Relaxed structures: Pmn21 WTe2(001) on Fm-3m TiN(100)

5 cells of WTe2(001) on 12 of TiN(100), with [2-10] along [01-2]; the film is strained by +0.8% and −2.9% in the plane and +1.5% along its normal. The learned potential PET-MAD placed the film on the substrate, for up to three pairs of terminations. DFT then relaxed up to 6 Å on each side of the interface, with the rest of the substrate held and the rest of the film rigid, and the same atoms of each slab alone.

The interface (72 N, 40 Te, 72 Ti and 20 W atoms), relaxed in r2SCAN+rVV10:
204
Lattice="2.9929 8.9787 0 -11.9716 0 0 0 0 38.4" pbc="T T F"
N -11.97 0 6.788
N -8.977 0 6.788
N -5.984 0 6.788
N -2.991 0 6.788
N -8.977 2.993 6.788
N -5.984 2.993 6.788
N -2.991 2.993 6.788
N 0.001 2.993 6.788
N -8.977 5.985 6.788
N -5.984 5.985 6.788
N -2.991 5.985 6.788
N 0.001 5.985 6.788
Ti -10.475 1.494 6.971
Ti -7.482 1.494 6.971
Ti -4.489 1.494 6.971
Ti -1.496 1.494 6.971
Ti -7.482 4.487 6.971
Ti -4.489 4.487 6.971
Ti -1.496 4.487 6.971
Ti 1.497 4.487 6.971
Ti -7.482 7.48 6.971
Ti -4.489 7.48 6.971
Ti -1.496 7.48 6.971
Ti 1.497 7.48 6.971
N -10.475 1.495 8.952
N -7.482 1.495 8.952
N -4.49 1.495 8.952
N -1.497 1.495 8.952
Ti -8.981 2.991 8.972
Ti -5.988 2.991 8.972
Ti -2.995 2.991 8.972
Ti -0.002 2.991 8.972
N -7.482 4.488 8.952
N -4.49 4.488 8.952
N -1.497 4.488 8.952
N 1.496 4.488 8.952
Ti -8.981 5.984 8.972
Ti -5.988 5.984 8.972
Ti -2.995 5.984 8.972
Ti -0.002 5.984 8.972
N -7.482 7.481 8.952
N -4.49 7.481 8.952
N -1.497 7.481 8.952
N 1.496 7.481 8.952
Ti -5.988 8.977 8.972
Ti -2.995 8.977 8.972
Ti -0.002 8.977 8.972
Ti 2.991 8.977 8.972
Ti -10.478 1.496 11.052
Ti -7.485 1.496 11.052
Ti -4.492 1.496 11.052
Ti -1.499 1.496 11.052
N -8.979 2.992 11.082
N -5.986 2.992 11.082
N -2.993 2.992 11.082
N 0 2.992 11.082
Ti -7.485 4.489 11.052
Ti -4.492 4.489 11.052
Ti -1.499 4.489 11.052
Ti 1.494 4.489 11.052
N -8.979 5.984 11.082
N -5.986 5.984 11.082
N -2.993 5.984 11.082
N 0 5.984 11.082
Ti -7.485 7.482 11.052
Ti -4.492 7.482 11.052
Ti -1.499 7.482 11.052
Ti 1.494 7.482 11.052
N -5.986 8.977 11.082
N -2.993 8.977 11.082
N 0 8.977 11.082
N 2.992 8.977 11.082
N -4.491 4.488 13.149
Ti -8.978 0.001 13.196
Ti -2.995 0 13.198
N -10.476 1.495 13.152
N -7.483 1.496 13.154
N -4.491 1.496 13.156
N -1.498 1.496 13.154
Ti -8.979 2.994 13.195
Ti -5.988 2.991 13.198
Ti -2.993 2.992 13.193
Ti 0 2.992 13.198
N -7.483 4.489 13.152
N -1.496 4.489 13.152
N 1.494 4.489 13.154
Ti -8.98 5.983 13.195
Ti -5.987 5.986 13.197
Ti -2.994 5.986 13.193
Ti -0.001 5.986 13.198
N -7.483 7.482 13.155
N -4.491 7.483 13.153
N -1.497 7.482 13.153
N 1.495 7.481 13.153
Ti -2.994 8.977 13.198
Ti 2.99 8.977 13.197
N -5.988 0.004 15.315
N -0.001 0.001 15.293
Ti -10.47 1.493 15.269
Ti -7.491 1.5 15.271
Ti -4.483 1.497 15.272
Ti -1.502 1.488 15.27
N -8.981 2.991 15.296
N -5.986 2.992 15.304
N -2.993 2.988 15.313
N -0.002 2.995 15.306
Ti -10.461 4.489 15.268
Ti -7.493 4.487 15.268
Ti -4.479 4.488 15.262
Ti -1.512 4.489 15.264
N -8.98 5.988 15.316
N -5.989 5.987 15.301
N -2.995 5.987 15.284
N 0.001 5.983 15.309
Ti -7.492 7.485 15.27
Ti -4.485 7.479 15.267
Ti -1.501 7.484 15.269
Ti 1.501 7.487 15.27
N -5.986 8.974 15.315
N -0.003 8.976 15.304
Ti -5.995 0.034 17.326
Ti 0.006 0.016 17.316
Ti -8.979 2.979 17.332
Ti -5.977 3.003 17.299
Ti -2.988 2.975 17.347
Ti -0.008 3.017 17.293
Ti -8.982 6 17.348
Ti -5.997 5.982 17.293
Ti -2.989 5.99 17.311
Ti 0.005 5.968 17.3
Ti -5.981 8.948 17.332
Ti -0.01 8.952 17.325
N -10.469 1.503 17.363
N -7.482 1.492 17.391
N -4.492 1.499 17.407
N -1.507 1.5 17.38
N -7.495 4.491 17.372
N -4.476 4.488 17.351
N -1.496 4.486 17.387
N 1.493 4.491 17.396
N -7.484 7.481 17.4
N -4.496 7.482 17.387
N -1.503 7.482 17.373
N 1.5 7.475 17.383
Te 0.067 0.812 20.129
Te -5.921 4.498 20.147
Te -2.965 6.257 20.183
Te -8.972 2.779 20.288
Te -0.025 8.182 20.295
Te -2.878 2.684 20.68
Te -8.921 6.261 20.741
Te -5.928 8.082 20.712
Te -5.996 0.871 20.797
Te 0.015 4.461 20.754
W -10.902 2.257 22.143
W -4.774 5.912 22.137
W -1.64 0.612 22.157
W -7.618 4.212 22.152
W -1.931 7.654 22.172
W -5.083 3.122 22.307
W -2.232 4.862 22.35
W -8.156 8.467 22.334
W -8.318 1.264 22.365
W 0.762 6.686 22.353
Te -3.993 0.903 23.663
Te -10 4.492 23.653
Te -1.054 2.749 23.817
Te -7.005 6.347 23.767
Te -4.098 8.129 23.77
Te -6.978 2.689 24.266
Te -4.025 4.499 24.348
Te -1.047 6.29 24.332
Te 1.973 8.085 24.315
Te -10.081 0.933 24.369
Te -5.536 0.029 27.423
Te -2.543 1.825 27.423
Te 0.45 3.62 27.423
Te -8.529 5.416 27.423
Te -5.536 7.212 27.423
Te -11.539 0.05 28.027
Te -8.546 1.845 28.027
Te -5.553 3.641 28.027
Te -2.56 5.437 28.027
Te 0.432 7.232 28.027
W -3.724 0.408 29.413
W -0.731 2.203 29.413
W -9.71 3.999 29.413
W -6.717 5.795 29.413
W -3.724 7.591 29.413
W -6.275 1.438 29.625
W -3.282 3.234 29.625
W -0.289 5.029 29.625
W -9.268 6.825 29.625
W -6.275 8.621 29.625
Te -10.431 1.789 31.016
Te -7.437 3.585 31.016
Te -4.445 5.38 31.016
Te -1.452 7.176 31.016
Te 1.541 8.972 31.016
Te -7.452 0.016 31.614
Te -4.459 1.812 31.614
Te -1.466 3.608 31.614
Te 1.527 5.404 31.614
Te -7.452 7.199 31.614

The strained slab of Pmn21 WTe2(001) alone (40 Te and 20 W atoms), relaxed in r2SCAN+rVV10:
60
Lattice="2.9929 8.9787 0 -11.9716 0 0 0 0 25.6" pbc="T T F"
Te -0.558 1.667 7.091
Te -9.537 3.465 7.09
Te -6.544 5.261 7.091
Te -3.551 7.053 7.091
Te -0.558 8.85 7.091
Te -6.535 1.631 7.69
Te -3.541 3.424 7.693
Te -0.549 5.217 7.691
Te -9.529 7.016 7.689
Te -6.536 8.814 7.688
W -2.369 1.282 9.069
W 0.623 3.078 9.069
W -8.356 4.876 9.068
W -5.365 6.672 9.069
W -2.37 8.467 9.067
W -11.785 0.256 9.285
W -8.793 2.053 9.283
W -5.798 3.848 9.283
W -2.807 5.641 9.286
W 0.188 7.436 9.284
Te -4.627 1.705 10.65
Te -1.634 3.499 10.654
Te 1.36 5.295 10.655
Te -7.619 7.094 10.654
Te -4.628 8.892 10.651
Te -10.604 1.665 11.266
Te -7.611 3.463 11.265
Te -4.618 5.257 11.267
Te -1.626 7.053 11.266
Te 1.368 8.846 11.266
Te -5.929 0.491 14.34
Te -2.936 2.287 14.34
Te 0.056 4.082 14.34
Te -8.922 5.878 14.34
Te -5.929 7.674 14.34
Te 0.039 0.511 14.944
Te -8.94 2.307 14.944
Te -5.947 4.103 14.944
Te -2.954 5.899 14.944
Te 0.039 7.694 14.944
W -4.118 0.869 16.33
W -1.125 2.665 16.33
W -10.103 4.461 16.33
W -7.11 6.257 16.33
W -4.118 8.052 16.33
W -9.661 0.104 16.542
W -6.668 1.9 16.542
W -3.675 3.695 16.542
W -0.683 5.491 16.542
W 2.31 7.287 16.542
Te -1.845 0.455 17.933
Te -10.824 2.251 17.933
Te -7.831 4.046 17.933
Te -4.838 5.842 17.933
Te -1.845 7.638 17.933
Te -7.845 0.478 18.531
Te -4.853 2.274 18.531
Te -1.86 4.07 18.531
Te 1.133 5.865 18.531
Te -7.845 7.661 18.531
